Relaxed crystal structures

EuSeO3 (P21/m), relaxed in r2SCAN:
{"group": "P2_1/m", "cell": {"a": 4.442, "b": 5.419, "c": 6.449, "beta": 106.71}, "sites": [["Eu", "2e", 0.16, 0.25, 0.2983], ["Se", "2e", 0.43, 0.25, 0.8457], ["O", "2e", 0.827, 0.25, 0.8873], ["O", "4f", 0.3172, 0.0098, 0.6674]]}

EuSeO4 (I41/a), relaxed in r2SCAN:
{"group": "I4_1/a", "origin": 2, "cell": {"a": 5.225, "c": 11.99}, "sites": [["Eu", "4b", 0, 0.25, 0.625], ["Se", "4a", 0, 0.25, 0.125], ["O", "16f", 0.1219, 0.0124, 0.2005]]}

EuSeO3 (R3m), relaxed in r2SCAN:
{"group": "R3m", "cell": {"a": 5.614, "c": 8.649}, "sites": [["Eu", "3a", 0, 0, 0], ["Se", "3a", 0, 0, 0.5382], ["O", "9b", 0.1568, -0.1568, 0.4474]]}

EuSeO3 (Pmn21), relaxed in r2SCAN:
{"group": "Pmn2_1", "cell": {"a": 7.283, "b": 4.666, "c": 5.01}, "sites": [["Eu", "2a", 0, 0.5933, 0.42], ["Se", "2a", 0, 0.1106, -0.0465], ["O", "2a", 0, 0.1071, 0.613], ["O", "4b", 0.1739, 0.3392, 0.0312]]}

EuSeO3 (R3c), relaxed in r2SCAN:
{"group": "R3c", "cell": {"a": 5.641, "c": 17.764}, "sites": [["Eu", "6a", 0, 0, 0], ["Se", "6a", 0, 0, 0.279], ["O", "18b", 0.288, 0.0284, 0.2374]]}

EuSeO3 (P-1), relaxed in r2SCAN:
{"group": "P-1", "cell": {"a": 4.684, "b": 6.683, "c": 6.635, "alpha": 72.44, "beta": 108.43, "gamma": 114.84}, "sites": [["Eu", "2i", 0.5548, 0.8198, 0.8144], ["Se", "2i", 0.8161, 0.7565, 0.3672], ["O", "2i", 0.215, 0.7999, 0.4295], ["O", "2i", 0.827, 1.007, 0.1815], ["O", "2i", 0.6488, 0.5829, 0.1874]]}

EuSeO3 (P-1), relaxed in HSE06:
{"group": "P-1", "cell": {"a": 4.787, "b": 6.746, "c": 6.844, "alpha": 71.71, "beta": 109.74, "gamma": 115.7}, "sites": [["Eu", "2i", 0.5489, 0.8203, 0.8125], ["Se", "2i", 0.8179, 0.7589, 0.3577], ["O", "2i", 0.2097, 0.8036, 0.4295], ["O", "2i", 0.8286, 0.0072, 0.182], ["O", "2i", 0.6594, 0.5876, 0.1839]]}

EuSeO3 (Ama2), relaxed in r2SCAN:
{"group": "Ama2", "cell": {"a": 5.44, "b": 12.529, "c": 4.413}, "sites": [["Eu", "4b", 0.25, 0.1514, 0], ["Se", "4b", 0.25, 0.4213, 0.0262], ["O", "4b", 0.25, 0.4427, 0.4074], ["O", "8c", 0.0105, 0.3327, -0.0085]]}
